Relaxed structures from a DFT study of N on O's site in SiO2 (P3221)

They can include metastable forms, forms that only their symmetry keeps from distorting, and reference structures, such as a clean host or a free molecule. Many lattices were held, and may come from another functional. Learned potentials proposed many of the starting structures, and made any amorphous part.

A supercell with the defect (1 N, 47 O and 24 Si atoms, charge -1), relaxed in r2SCAN:
72
Lattice="0 -8.5203 -5.416 0 8.5203 -5.416 9.8384 0 -5.416" pbc="T T T"
O 8.144 0.602 -13.812
O 6.246 -1.135 -13.285
O 8.695 3.098 -13.241
Si 9.693 -4.25 -12.647
Si 7.207 -0.013 -12.644
Si 9.646 4.263 -12.636
O 8.775 -3.096 -12.007
O 6.281 1.146 -12.008
O 8.706 5.364 -11.92
O 3.235 -0.627 -11.491
O 8.148 -0.617 -11.479
O 5.715 3.656 -11.497
Si 6.217 2.272 -10.851
Si 3.776 -1.995 -10.837
Si 8.723 -1.985 -10.827
Si 8.703 6.518 -10.792
O 7.661 -6.026 -10.185
O 5.235 -1.735 -10.196
O 2.755 2.485 -10.208
O 7.676 2.491 -10.199
O 2.792 -2.496 -9.656
O 7.693 -2.51 -9.694
O 5.217 1.774 -9.685
O 0.288 1.788 -9.641
O 7.751 6.057 -9.571
Si 6.23 6.269 -9.051
Si 8.658 -6.518 -9.011
Si 1.335 -2.257 -9.013
Si 6.241 -2.271 -9.047
Si 3.755 2.002 -9.04
Si 8.679 2.003 -9.029
O 5.731 -3.673 -8.437
O 0.803 -3.65 -8.395
O 3.239 0.614 -8.408
O 8.163 0.629 -8.367
O 5.729 4.879 -8.394
O 3.838 -5.391 -7.862
O 6.325 -1.164 -7.873
O 3.832 3.106 -7.867
O 8.742 3.14 -7.883
O 1.401 -1.152 -7.84
Si 4.767 4.267 -7.253
Si 4.778 -4.228 -7.244
Si 2.363 -0.019 -7.197
Si 7.24 -0.021 -7.207
O 3.887 -3.045 -6.659
O 1.402 1.125 -6.571
O 6.29 1.113 -6.566
O 1.334 -7.407 -6.549
O 3.848 5.379 -6.546
O 0.769 -4.896 -6.072
O 3.343 -0.596 -6.074
O 0.774 3.629 -6.082
O 5.706 3.622 -6.093
O 8.182 -0.627 -6.044
Si 1.288 -6.267 -5.41
Si 3.788 -2.02 -5.363
Si 6.204 2.249 -5.42
Si 1.304 2.257 -5.426
O 5.358 -1.775 -4.895
O 0.318 -1.726 -4.763
O 2.75 2.527 -4.767
O 0.342 6.765 -4.773
O 0.296 1.764 -4.259
O 5.197 1.757 -4.255
N 2.887 -2.562 -4.136
Si 1.383 -2.283 -3.621
Si 3.741 2.005 -3.6
O 0.662 -3.621 -2.989
O 3.185 0.642 -2.955
O 1.279 -1.154 -2.408
Si 2.255 -0.035 -1.811

A supercell with the defect (1 N, 47 O and 24 Si atoms, charge -1), relaxed in HSE06:
72
Lattice="0 -8.5203 -5.416 0 8.5203 -5.416 9.8384 0 -5.416" pbc="T T T"
O 8.152 0.612 -13.801
O 6.258 -1.125 -13.292
O 8.7 3.108 -13.252
Si 9.704 -4.25 -12.649
Si 7.218 -0.013 -12.642
Si 9.65 4.263 -12.636
O 8.789 -3.106 -11.997
O 6.295 1.135 -11.995
O 8.71 5.353 -11.91
O 3.248 -0.638 -11.505
O 8.158 -0.631 -11.49
O 5.72 3.641 -11.509
Si 3.775 -1.999 -10.837
Si 8.723 -1.992 -10.826
Si 6.214 2.265 -10.85
Si 8.698 6.512 -10.792
O 7.645 -6.029 -10.173
O 5.224 -1.735 -10.184
O 2.74 2.485 -10.192
O 7.661 2.491 -10.184
O 2.779 -2.49 -9.668
O 7.681 -2.512 -9.707
O 0.272 1.79 -9.655
O 5.202 1.774 -9.697
O 7.739 6.057 -9.581
Si 6.226 6.278 -9.05
Si 8.654 -6.512 -9.012
Si 1.331 -2.25 -9.015
Si 6.24 -2.267 -9.048
Si 3.751 2.007 -9.038
Si 8.675 2.009 -9.028
O 5.736 -3.663 -8.428
O 0.809 -3.638 -8.388
O 3.244 0.625 -8.396
O 8.168 0.641 -8.354
O 5.729 4.894 -8.386
O 3.845 -5.382 -7.873
O 6.336 -1.156 -7.885
O 1.406 -1.141 -7.852
O 3.84 3.115 -7.875
O 8.752 3.15 -7.893
Si 4.773 4.267 -7.253
Si 4.785 -4.23 -7.244
Si 2.367 -0.02 -7.198
Si 7.246 -0.022 -7.207
O 3.898 -3.055 -6.647
O 1.409 1.116 -6.562
O 6.298 1.102 -6.557
O 1.348 -7.418 -6.537
O 3.858 5.368 -6.534
O 0.777 -4.91 -6.086
O 3.341 -0.611 -6.083
O 8.185 -0.64 -6.053
O 0.773 3.616 -6.092
O 5.714 3.609 -6.107
Si 1.286 -6.273 -5.41
Si 3.785 -2.025 -5.362
Si 6.199 2.242 -5.422
Si 1.298 2.251 -5.427
O 5.346 -1.77 -4.884
O 2.732 2.529 -4.755
O 0.328 6.763 -4.764
O 0.306 -1.726 -4.749
O 0.28 1.762 -4.273
O 5.179 1.759 -4.27
N 2.876 -2.56 -4.143
Si 1.38 -2.277 -3.619
Si 3.734 2.011 -3.602
O 0.665 -3.609 -2.977
O 3.189 0.653 -2.948
O 1.288 -1.145 -2.414
Si 2.266 -0.035 -1.812

A supercell with the defect (1 N, 47 O and 24 Si atoms, charge -1), relaxed in PBEsol:
72
Lattice="0 -8.5203 -5.416 0 8.5203 -5.416 9.8384 0 -5.416" pbc="T T T"
O 8.138 0.581 -13.831
O 6.231 -1.151 -13.264
O 8.676 3.084 -13.224
Si 9.689 -4.25 -12.647
Si 7.201 -0.015 -12.641
Si 9.635 4.265 -12.64
O 8.763 -3.082 -12.024
O 6.265 1.156 -12.021
O 8.684 5.379 -11.941
O 3.238 -0.599 -11.474
O 8.152 -0.596 -11.462
O 5.71 3.675 -11.48
Si 3.782 -1.983 -10.836
Si 8.735 -1.977 -10.825
Si 6.22 2.278 -10.848
Si 8.704 6.525 -10.793
O 7.677 -6.013 -10.203
O 5.258 -1.725 -10.212
O 2.773 2.487 -10.224
O 7.695 2.503 -10.213
O 7.718 -2.52 -9.676
O 5.236 1.764 -9.663
O 2.813 -2.497 -9.637
O 0.303 1.777 -9.627
O 7.766 6.048 -9.557
Si 6.231 6.264 -9.052
Si 8.659 -6.524 -9.013
Si 1.338 -2.263 -9.013
Si 6.25 -2.279 -9.047
Si 3.757 1.992 -9.037
Si 8.683 1.997 -9.028
O 5.73 -3.695 -8.453
O 0.804 -3.673 -8.413
O 3.236 0.589 -8.421
O 8.161 0.607 -8.385
O 5.727 4.857 -8.414
O 6.31 -1.179 -7.855
O 8.727 3.126 -7.862
O 3.818 -5.399 -7.845
O 1.378 -1.164 -7.822
O 3.809 3.093 -7.849
Si 4.752 4.271 -7.258
Si 4.77 -4.226 -7.244
Si 2.351 -0.02 -7.194
Si 7.232 -0.02 -7.206
O 3.875 -3.026 -6.675
O 1.315 -7.396 -6.569
O 1.382 1.141 -6.591
O 6.272 1.128 -6.586
O 3.827 5.396 -6.563
O 0.771 -4.874 -6.054
O 5.699 3.646 -6.08
O 0.768 3.654 -6.066
O 3.329 -0.578 -6.047
O 8.181 -0.602 -6.025
Si 1.291 -6.264 -5.411
Si 3.792 -2.015 -5.356
Si 1.306 2.268 -5.428
Si 6.205 2.26 -5.422
O 5.376 -1.759 -4.911
O 0.348 -1.717 -4.779
O 2.768 2.542 -4.786
O 0.359 6.771 -4.79
O 0.315 1.757 -4.244
O 5.213 1.751 -4.24
N 2.918 -2.582 -4.109
Si 1.395 -2.295 -3.62
Si 3.742 2.002 -3.602
O 0.655 -3.644 -3.013
O 3.18 0.623 -2.976
O 1.268 -1.174 -2.391
Si 2.249 -0.036 -1.813

A supercell with the defect (1 N, 47 O and 24 Si atoms, charge -1), relaxed in RPBE:
72
Lattice="0 -8.5203 -5.416 0 8.5203 -5.416 9.8384 0 -5.416" pbc="T T T"
O 8.142 0.564 -13.842
O 6.217 -1.157 -13.254
O 8.67 3.072 -13.212
Si 9.682 -4.251 -12.642
Si 7.194 -0.013 -12.642
Si 9.631 4.266 -12.641
O 8.746 -3.076 -12.031
O 6.253 1.169 -12.034
O 8.669 5.39 -11.958
O 3.238 -0.585 -11.464
O 5.701 3.692 -11.46
O 8.147 -0.58 -11.449
Si 3.782 -1.98 -10.836
Si 8.735 -1.971 -10.823
Si 6.224 2.284 -10.846
Si 8.703 6.531 -10.797
O 7.701 -6.006 -10.215
O 5.27 -1.723 -10.224
O 2.795 2.491 -10.237
O 7.71 2.516 -10.224
O 7.731 -2.527 -9.66
O 2.821 -2.504 -9.626
O 5.257 1.748 -9.648
O 0.326 1.765 -9.615
O 7.772 6.041 -9.554
Si 6.229 6.26 -9.052
Si 8.67 -6.533 -9.013
Si 1.337 -2.269 -9.012
Si 6.25 -2.285 -9.044
Si 3.765 1.981 -9.036
Si 8.688 1.994 -9.029
O 5.728 -3.709 -8.456
O 0.801 -3.688 -8.421
O 3.236 0.569 -8.432
O 8.161 0.59 -8.403
O 5.727 4.841 -8.422
O 3.803 -5.409 -7.833
O 1.357 -1.169 -7.812
O 6.292 -1.181 -7.846
O 3.802 3.079 -7.835
O 8.714 3.114 -7.845
Si 4.747 4.269 -7.254
Si 4.757 -4.226 -7.239
Si 2.338 -0.018 -7.194
Si 7.225 -0.016 -7.211
O 3.854 -3.018 -6.686
O 1.307 -7.383 -6.586
O 6.262 1.143 -6.601
O 1.365 1.157 -6.608
O 3.808 5.399 -6.572
O 0.772 3.678 -6.051
O 5.702 3.667 -6.063
O 0.774 -4.856 -6.038
O 3.317 -0.559 -6.032
O 8.181 -0.584 -6.019
Si 1.301 -6.258 -5.412
Si 3.786 -2.009 -5.355
Si 1.312 2.279 -5.429
Si 6.215 2.268 -5.421
O 5.378 -1.749 -4.915
O 0.359 -1.707 -4.793
O 2.788 2.547 -4.8
O 0.367 6.776 -4.801
O 5.235 1.745 -4.226
O 0.333 1.754 -4.232
N 2.924 -2.596 -4.105
Si 1.398 -2.301 -3.624
Si 3.75 1.995 -3.603
O 0.657 -3.662 -3.027
O 3.187 0.604 -2.991
O 1.259 -1.181 -2.384
Si 2.246 -0.035 -1.816
